Relaxed structures: Rh(111) on BiOCl(001) (matlockite structure)

The metal film is strained to fit the substrate, and the learned potential PET-MAD placed it. DFT then relaxed the substrate's upper half and the film's two nearest planes, with the rest of the film rigid.

The interface (20 Bi, 20 Cl, 20 O and 48 Rh atoms), relaxed in r2SCAN+rVV10:
108
Lattice="3.8868 3.8868 0 -7.7737 11.6605 0 0 0 32.6325" pbc="T T F"
Cl -1.946 3.884 5.5
Cl 1.941 3.884 5.5
Cl -1.946 7.771 5.5
Cl -5.833 11.658 5.5
Cl -1.946 11.658 5.5
Bi -0.002 1.941 6.869
Bi -0.002 5.828 6.869
Bi -3.889 9.715 6.869
Bi -0.002 9.715 6.869
Bi -3.889 13.602 6.869
O 1.941 1.941 8.122
O -0.002 3.884 8.122
O 3.885 3.884 8.122
O -1.945 5.828 8.122
O 1.942 5.828 8.122
O -3.888 7.771 8.122
O -0.002 7.771 8.122
O -5.832 9.715 8.122
O -1.945 9.715 8.122
O -3.888 11.658 8.122
Bi -1.946 3.884 9.376
Bi 1.941 3.884 9.376
Bi -1.946 7.771 9.376
Bi -5.833 11.658 9.376
Bi -1.946 11.658 9.376
Cl 0 1.943 10.712
Cl -3.887 5.83 10.712
Cl 0 5.83 10.712
Cl -3.887 9.717 10.712
Cl -3.887 13.604 10.712
Cl -1.96 3.894 12.978
Cl 1.94 3.881 12.962
Cl -1.962 7.769 12.998
Cl -5.821 11.64 12.977
Cl -1.944 11.637 12.998
Bi -0.002 1.939 14.291
Bi -0.014 5.817 14.309
Bi -3.894 9.699 14.344
Bi -0.014 9.706 14.345
Bi -3.899 13.585 14.308
O 1.936 1.935 15.553
O -0.005 3.876 15.553
O 3.882 3.881 15.551
O -1.943 5.827 15.586
O 1.942 5.822 15.552
O -3.912 7.751 15.618
O -0.005 7.756 15.59
O -5.846 9.706 15.59
O -1.963 9.688 15.617
O -3.888 11.656 15.585
Bi -1.943 3.858 16.821
Bi 1.945 3.884 16.803
Bi -1.94 7.749 16.848
Bi -5.857 11.656 16.82
Bi -1.965 11.662 16.847
Cl -0.069 1.869 18.144
Cl 0.113 5.848 18.164
Cl 0.008 9.6 18.196
Cl -4.007 9.721 18.192
Cl -3.865 13.709 18.168
Rh -0.394 1.52 20.573
Rh 0.852 6.018 20.581
Rh 0.243 8.648 20.594
Rh -4.92 9.916 20.603
Rh -3.661 14.432 20.588
Rh 1.534 3.448 20.656
Rh -1.068 4.091 20.657
Rh -1.714 6.695 20.67
Rh -4.299 7.333 20.671
Rh -2.349 9.27 20.663
Rh -2.99 11.855 20.666
Rh -5.597 12.505 20.657
Rh 0.036 2.997 22.797
Rh 1.988 4.95 22.754
Rh -0.609 5.583 22.804
Rh -3.195 6.235 22.808
Rh 1.323 7.53 22.753
Rh -1.256 8.183 22.788
Rh -3.845 8.82 22.805
Rh -1.909 10.78 22.808
Rh -4.507 11.419 22.797
Rh -7.097 12.052 22.755
Rh -2.536 13.37 22.773
Rh -5.146 14.013 22.798
Rh 1.132 1.898 24.924
Rh -1.459 2.546 24.924
Rh 3.076 3.842 24.924
Rh 0.484 4.49 24.924
Rh -2.107 5.137 24.924
Rh -0.163 7.081 24.924
Rh -2.755 7.729 24.924
Rh -5.346 8.376 24.924
Rh -0.811 9.672 24.924
Rh -3.402 10.32 24.924
Rh -5.994 10.968 24.924
Rh -4.05 12.911 24.924
Rh -0.379 1.467 27.112
Rh 1.564 3.41 27.112
Rh -1.027 4.058 27.112
Rh 0.916 6.001 27.112
Rh -1.675 6.649 27.112
Rh -4.266 7.297 27.112
Rh 0.268 8.592 27.112
Rh -2.323 9.24 27.112
Rh -4.914 9.888 27.112
Rh -2.971 11.831 27.112
Rh -5.562 12.479 27.112
Rh -3.618 14.423 27.112

The substrate's slab alone (20 Bi, 20 Cl and 20 O atoms), relaxed in r2SCAN+rVV10:
60
Lattice="3.8868 3.8868 0 -7.7737 11.6605 0 0 0 32.6325" pbc="T T F"
Cl -1.946 3.884 5.5
Cl 1.941 3.884 5.5
Cl -1.946 7.771 5.5
Cl -5.833 11.658 5.5
Cl -1.946 11.658 5.5
Bi -0.002 1.941 6.869
Bi -0.002 5.828 6.869
Bi -3.889 9.715 6.869
Bi -0.002 9.715 6.869
Bi -3.889 13.602 6.869
O 1.941 1.941 8.122
O -0.002 3.884 8.122
O 3.885 3.884 8.122
O -1.945 5.828 8.122
O 1.942 5.828 8.122
O -3.888 7.771 8.122
O -0.002 7.771 8.122
O -5.832 9.715 8.122
O -1.945 9.715 8.122
O -3.888 11.658 8.122
Bi -1.946 3.884 9.376
Bi 1.941 3.884 9.376
Bi -1.946 7.771 9.376
Bi -5.833 11.658 9.376
Bi -1.946 11.658 9.376
Cl 0 1.943 10.712
Cl -3.887 5.83 10.712
Cl 0 5.83 10.712
Cl -3.887 9.717 10.712
Cl -3.887 13.604 10.712
Cl -1.943 3.887 12.913
Cl 1.943 3.887 12.913
Cl -1.943 7.774 12.913
Cl -5.83 11.661 12.913
Cl -1.943 11.661 12.913
Bi -0.001 1.941 14.247
Bi -0.001 5.828 14.247
Bi -3.888 9.715 14.247
Bi -0.001 9.715 14.247
Bi -3.888 13.601 14.247
O 1.942 1.941 15.5
O -0.001 3.885 15.5
O 3.886 3.885 15.5
O -1.945 5.828 15.5
O 1.942 5.828 15.5
O -3.888 7.772 15.5
O -0.001 7.772 15.5
O -5.832 9.715 15.5
O -1.945 9.715 15.5
O -3.888 11.659 15.5
Bi -1.945 3.885 16.752
Bi 1.942 3.885 16.752
Bi -1.945 7.771 16.752
Bi -5.832 11.658 16.752
Bi -1.945 11.658 16.752
Cl -0.001 1.941 18.121
Cl -0.001 5.828 18.121
Cl -3.888 9.715 18.121
Cl -0.001 9.715 18.121
Cl -3.888 13.602 18.121

The strained film alone (48 Rh atoms), relaxed in r2SCAN+rVV10:
48
Lattice="3.8868 3.8868 0 -7.7737 11.6605 0 0 0 32.6325" pbc="T T F"
Rh -0.454 1.498 20.407
Rh 1.489 3.441 20.407
Rh -1.102 4.089 20.407
Rh 0.842 6.032 20.407
Rh -1.75 6.68 20.407
Rh -4.341 7.328 20.407
Rh 0.194 8.623 20.407
Rh -2.398 9.271 20.407
Rh -4.989 9.919 20.407
Rh -3.045 11.862 20.407
Rh -5.637 12.51 20.407
Rh -3.693 14.454 20.407
Rh -0.008 2.992 22.556
Rh 1.935 4.936 22.556
Rh -0.656 5.583 22.556
Rh -3.247 6.231 22.556
Rh 1.287 7.527 22.556
Rh -1.304 8.175 22.556
Rh -3.895 8.822 22.556
Rh -1.952 10.766 22.556
Rh -4.543 11.414 22.556
Rh -7.134 12.061 22.556
Rh -2.599 13.357 22.556
Rh -5.191 14.005 22.556
Rh 1.089 1.895 24.706
Rh -1.502 2.543 24.706
Rh 3.033 3.838 24.706
Rh 0.442 4.486 24.706
Rh -2.15 5.134 24.706
Rh -0.206 7.078 24.706
Rh -2.798 7.725 24.706
Rh -5.389 8.373 24.706
Rh -0.854 9.669 24.706
Rh -3.445 10.317 24.706
Rh -6.037 10.964 24.706
Rh -4.093 12.908 24.706
Rh -0.422 1.463 26.893
Rh 1.521 3.407 26.893
Rh -1.07 4.054 26.893
Rh 0.873 5.998 26.893
Rh -1.718 6.646 26.893
Rh -4.309 7.293 26.893
Rh 0.225 8.589 26.893
Rh -2.366 9.237 26.893
Rh -4.957 9.885 26.893
Rh -3.014 11.828 26.893
Rh -5.605 12.476 26.893
Rh -3.661 14.419 26.893
